Relaxed structures: CsBeF3

Films of CsBeF3 with (100) faces were cut to different thicknesses. Each has the bulk's composition, and bare surfaces. The in-plane lattice was held at the bulk's, and all atoms relaxed.

The (100) surface of CsBeF3 (P212121), 4.8 Å film, relaxed in PBEsol:
20
Lattice="5.9871 0 0 0 12.9318 0 0 0 16.4991" pbc="T T F"
Cs 4.181 4.715 7.013
Cs 1.807 11.177 7.005
F 2.786 1.1 7.15
F 3.201 7.568 7.159
F 1.197 5.931 7.265
F 4.791 12.397 7.256
F 5.167 2.05 7.39
F 0.819 8.516 7.398
Be 4.198 0.932 7.623
Be 1.79 7.399 7.633
Be 1.204 5.534 8.876
Be 4.783 11.999 8.867
F 2.173 4.416 9.109
F 3.813 10.882 9.101
F 4.191 0.534 9.234
F 1.797 7.001 9.243
F 5.779 5.366 9.349
F 0.208 11.829 9.34
Cs 1.187 1.751 9.486
Cs 4.8 8.221 9.494

The (100) surface of CsBeF3 (P212121), 4.8 Å film, relaxed in r2SCAN:
20
Lattice="6.0502 0 0 0 12.5371 0 0 0 16.4991" pbc="T T F"
Cs 4.29 4.577 6.961
Cs 1.761 10.841 6.956
F 2.945 1.238 7.141
F 3.104 7.51 7.145
F 5.414 1.911 7.294
F 1.294 5.67 7.284
F 0.634 8.179 7.299
F 4.758 11.938 7.279
Be 4.332 0.931 7.596
Be 1.718 7.2 7.601
Be 1.307 5.338 8.903
Be 4.743 11.606 8.898
F 4.319 0.598 9.216
F 2.389 4.357 9.205
F 1.733 6.867 9.22
F 3.659 10.627 9.2
F 5.97 5.03 9.358
F 0.079 11.295 9.354
Cs 1.265 1.692 9.538
Cs 4.786 7.964 9.543

The (100) surface of CsBeF3 (P212121), 7.2 Å film, relaxed in PBEsol:
30
Lattice="5.9871 0 0 0 12.9318 0 0 0 18.8877" pbc="T T F"
F 3.184 7.044 6.921
F 0.634 6.669 7.048
Cs 3.985 3.999 7.09
Cs 1.286 11.926 7.065
Be 1.904 7.516 7.482
F 4.275 12.026 7.514
F 1.654 8.971 7.711
F 2.943 1.268 7.837
F 5.469 1.346 7.795
F 1.273 4.362 7.978
Be 4.241 0.505 8.09
Be 0.682 5.688 8.331
Cs 4.774 8.732 8.826
F 5.353 5.637 9.05
F 1.751 6.693 9.087
F 4.236 0.227 9.801
F 0.635 12.102 9.837
Cs 1.213 2.266 10.062
Be 5.305 12.154 10.557
Be 1.746 6.971 10.797
F 4.714 10.828 10.909
F 3.044 7.734 11.05
F 0.518 7.812 11.092
F 4.334 2.505 11.176
Be 4.083 1.05 11.406
F 1.712 5.56 11.373
F 5.353 0.203 11.839
Cs 4.701 5.46 11.823
Cs 2.002 10.465 11.798
F 2.803 0.578 11.966

The (100) surface of CsBeF3 (P212121), 7.2 Å film, relaxed in r2SCAN:
30
Lattice="6.0502 0 0 0 12.5371 0 0 0 18.8877" pbc="T T F"
F 3.189 6.863 6.873
Cs 1.255 11.56 7.023
Cs 3.99 3.872 7.06
F 0.624 6.602 7.052
Be 1.955 7.323 7.526
F 4.285 11.553 7.578
F 1.152 4.205 7.753
F 2.958 1.181 7.913
F 5.469 1.257 7.874
F 1.775 8.756 7.878
Be 4.248 0.417 8.17
Be 0.649 5.518 8.236
Cs 4.839 8.594 8.805
F 5.438 5.478 9.031
F 1.819 6.384 9.025
F 4.231 0.115 9.863
F 0.612 11.746 9.857
Cs 1.212 2.326 10.083
Be 1.802 6.685 10.718
Be 5.401 11.787 10.652
F 4.275 2.488 11.01
F 3.092 7.449 10.974
F 0.581 7.526 11.014
F 4.898 10.474 11.135
F 1.765 5.285 11.31
Be 4.095 1.054 11.362
F 5.427 0.333 11.835
Cs 2.06 10.14 11.828
Cs 4.795 5.291 11.865
F 2.861 0.595 12.015

The (100) surface of CsBeF3 (P212121), 9.6 Å film, relaxed in r2SCAN:
40
Lattice="6.0502 0 0 0 12.5371 0 0 0 21.2763" pbc="T T F"
Cs 4.378 3.772 6.831
F 3.318 6.759 6.91
Be 1.882 6.879 7.102
F 1.144 8.127 7.05
F 3.156 1.091 7.256
F 5.712 1.132 7.262
F 1.153 5.545 7.252
Cs 1.457 11.154 7.291
F 4.48 11.441 7.373
Be 4.445 0.398 7.7
Be 1.282 5.048 8.833
Cs 4.681 8.551 8.921
F 2.538 4.249 9.013
F 0.01 4.338 9.167
F 4.428 0.541 9.358
F 1.436 6.481 9.488
Cs 1.324 1.585 9.757
F 3.286 10.932 10.033
F 5.873 11.124 10.062
Be 4.519 11.785 10.246
Be 1.494 7.021 11.03
F 2.848 7.681 11.214
F 0.261 7.873 11.243
Cs 4.349 4.683 11.519
F 4.461 12.325 11.788
F 1.403 5.727 11.918
F 3.035 1.931 12.109
F 5.563 2.02 12.263
Be 4.307 1.22 12.444
Cs 1.656 10.254 12.356
Be 1.42 5.87 13.576
F 1.455 7.364 13.903
F 4.178 0.724 14.024
F 2.687 5.136 14.015
F 0.131 5.178 14.02
Cs 4.482 7.651 13.985
F 4.169 10.678 14.226
Be 4.907 11.927 14.174
Cs 1.353 2.497 14.445
F 0.293 12.046 14.366
